Relaxed structures from a DFT study of HNMe2 adsorbed on a free monolayer of WS2

They can include metastable forms and reference structures, such as a clean host or a free molecule. Learned potentials proposed many of the starting structures, and made any amorphous part.

A slab (C2H7NS32W16), relaxed in r2SCAN+rVV10 with the first atom held:
58
Lattice="12.6823 0 0 -6.3411 10.9832 0 0 0 24" pbc="T T F"
S 1.585 0.915 5
S 4.754 0.915 4.996
S 7.929 0.915 4.996
S 11.098 0.915 5
S 0 3.66 5
S 3.172 3.662 5.001
S 6.341 3.664 4.999
S 9.51 3.662 5.002
S -1.585 6.405 4.997
S 1.584 6.405 4.997
S 4.758 6.405 4.999
S 7.924 6.405 5
S -3.172 9.154 4.997
S 0 9.152 4.997
S 3.172 9.154 4.997
S 6.341 9.151 5.001
W 0 1.83 6.563
W 3.171 1.83 6.561
W 6.341 1.831 6.555
W 9.512 1.83 6.562
W -1.585 4.576 6.562
W 1.585 4.576 6.561
W 4.758 4.577 6.566
W 7.925 4.576 6.567
W -3.171 7.322 6.557
W 0 7.322 6.559
W 3.171 7.322 6.556
W 6.341 7.32 6.564
W -4.755 10.068 6.562
W -1.585 10.068 6.559
W 1.585 10.068 6.559
W 4.756 10.068 6.562
S 1.586 0.915 8.124
S 4.758 0.916 8.122
S 7.924 0.916 8.122
S 11.097 0.915 8.124
S 0 3.661 8.124
S 3.169 3.66 8.125
S 6.341 3.655 8.124
S 9.513 3.66 8.125
S -1.587 6.408 8.122
S 1.587 6.408 8.122
S 4.752 6.41 8.123
S 7.929 6.41 8.124
S -3.17 9.151 8.122
S 0 9.153 8.121
S 3.17 9.151 8.122
S 6.341 9.152 8.125
N 6.321 5.372 10.793
H 5.049 3.728 10.939
H 4.234 5.294 10.922
H 8.405 5.266 10.945
H 7.568 3.711 10.958
H 6.326 6.362 11.004
C 7.522 4.744 11.315
C 5.107 4.759 11.3
H 5.054 4.731 12.4
H 7.562 4.719 12.416

A slab (C2H7NS32W16), relaxed in r2SCAN+rVV10 with the first atom held:
58
Lattice="12.6823 0 0 -6.3411 10.9832 0 0 0 24" pbc="T T F"
S 1.585 0.915 5
S 4.754 0.914 5
S 7.926 0.915 4.996
S 11.096 0.915 4.998
S -0.001 3.661 5.001
S 3.17 3.66 5.001
S 6.341 3.661 5
S 9.511 3.66 4.999
S -1.587 6.407 5.001
S 1.584 6.406 5.001
S 4.756 6.406 5.001
S 7.926 6.406 5.002
S -3.172 9.152 5.001
S -0.002 9.151 5
S 3.171 9.152 4.999
S 6.341 9.152 5.001
W -0.002 1.829 6.561
W 3.17 1.83 6.563
W 6.342 1.829 6.559
W 9.511 1.829 6.563
W -1.588 4.575 6.562
W 1.585 4.576 6.563
W 4.755 4.576 6.563
W 7.927 4.575 6.562
W -3.171 7.322 6.564
W -0.001 7.322 6.563
W 3.17 7.321 6.562
W 6.34 7.321 6.564
W -4.757 10.068 6.563
W -1.586 10.067 6.563
W 1.584 10.069 6.559
W 4.755 10.069 6.561
S 1.583 0.915 8.125
S 4.758 0.915 8.125
S 7.927 0.915 8.122
S 11.094 0.917 8.124
S -0.002 3.659 8.125
S 3.17 3.66 8.125
S 6.341 3.659 8.124
S 9.511 3.656 8.126
S -1.586 6.405 8.126
S 1.585 6.407 8.125
S 4.754 6.406 8.125
S 7.926 6.405 8.126
S -3.171 9.153 8.126
S 0.001 9.154 8.125
S 3.169 9.153 8.123
S 6.339 9.154 8.125
N 9.355 1.698 10.877
H 7.287 1.949 10.938
H 2.219 10.755 10.921
H 8.216 3.446 11.03
H 3.981 10.829 10.994
H 10.197 2.188 11.154
C 9.405 0.324 11.343
C 8.185 2.407 11.362
H 9.352 0.227 12.439
H 8.082 2.391 12.459

A slab (C2H7NS32W16), relaxed in r2SCAN+rVV10 with the first atom held:
58
Lattice="12.6823 0 0 -6.3411 10.9832 0 0 0 24" pbc="T T F"
S 1.585 0.915 5
S 4.758 0.914 5.004
S 7.927 0.915 5.006
S 11.096 0.914 5.004
S 0 3.662 5.003
S 3.171 3.663 5.004
S 6.342 3.661 5.006
S 9.511 3.661 5.006
S -1.585 6.407 5.005
S 1.586 6.408 5.006
S 4.756 6.407 5.006
S 7.926 6.406 5.006
S -3.169 9.151 5.003
S 0.001 9.152 5.006
S 3.171 9.152 5.007
S 6.34 9.152 5.004
W 0 1.831 6.564
W 3.171 1.83 6.562
W 6.342 1.831 6.568
W 9.512 1.83 6.568
W -1.585 4.576 6.567
W 1.585 4.576 6.566
W 4.757 4.576 6.568
W 7.926 4.576 6.568
W -3.171 7.322 6.567
W 0 7.322 6.568
W 3.171 7.322 6.569
W 6.341 7.322 6.568
W -4.755 10.067 6.564
W -1.586 10.067 6.566
W 1.585 10.068 6.569
W 4.757 10.068 6.568
S 1.584 0.914 8.121
S 4.754 0.915 8.128
S 7.927 0.915 8.131
S 11.1 0.916 8.13
S -0.001 3.66 8.129
S 3.17 3.66 8.128
S 6.341 3.661 8.131
S 9.512 3.661 8.13
S -1.586 6.406 8.13
S 1.585 6.406 8.13
S 4.757 6.407 8.131
S 7.927 6.407 8.13
S -3.172 9.152 8.129
S -0.001 9.153 8.13
S 3.171 9.153 8.131
S 6.343 9.154 8.13
H 3.163 1.826 10.362
H 0.694 1.821 10.808
H -4.404 10.669 10.813
H 1.577 3.316 11.203
H -2.672 10.699 11.221
N 2.779 1.607 11.274
C 2.703 0.169 11.446
C 1.492 2.254 11.439
H 1.172 2.163 12.48
H -3.884 10.926 12.487

A slab (C2H7NS32W16), relaxed in r2SCAN+rVV10 with the first atom held:
58
Lattice="12.6823 0 0 -6.3411 10.9832 0 0 0 24" pbc="T T F"
S 1.585 0.915 5
S 4.757 0.915 5.002
S 7.925 0.915 5.004
S 11.095 0.915 5.003
S -0.001 3.663 5.001
S 3.17 3.663 5.002
S 6.34 3.661 5.004
S 9.51 3.661 5.003
S -1.586 6.408 5.002
S 1.585 6.408 5.004
S 4.755 6.407 5.004
S 7.925 6.407 5.003
S -3.17 9.152 5.002
S 0 9.153 5.004
S 3.17 9.153 5.004
S 6.34 9.152 5.003
W -0.001 1.832 6.563
W 3.171 1.831 6.562
W 6.34 1.831 6.566
W 9.51 1.831 6.566
W -1.586 4.577 6.564
W 1.585 4.577 6.565
W 4.755 4.576 6.566
W 7.925 4.576 6.566
W -3.171 7.322 6.565
W -0.001 7.322 6.566
W 3.17 7.323 6.567
W 6.34 7.321 6.566
W -4.755 10.068 6.563
W -1.586 10.068 6.565
W 1.585 10.068 6.567
W 4.755 10.068 6.566
S 1.585 0.916 8.121
S 4.753 0.915 8.128
S 7.925 0.916 8.129
S 11.097 0.917 8.127
S -0.001 3.662 8.126
S 3.168 3.659 8.128
S 6.34 3.661 8.129
S 9.512 3.662 8.128
S -1.586 6.407 8.127
S 1.584 6.407 8.128
S 4.755 6.407 8.129
S 7.926 6.407 8.128
S -3.171 9.152 8.127
S -0.001 9.153 8.129
S 3.171 9.153 8.129
S 6.342 9.153 8.127
H 6.296 10.967 10.344
H 2.422 0.026 10.82
H 1.155 2.144 10.789
H -0.583 2.098 11.174
H -4.79 9.506 11.212
N 0.329 0.219 11.256
C 0.386 1.658 11.416
C -4.721 10.571 11.442
H 0.615 1.897 12.457
H -4.416 10.672 12.486
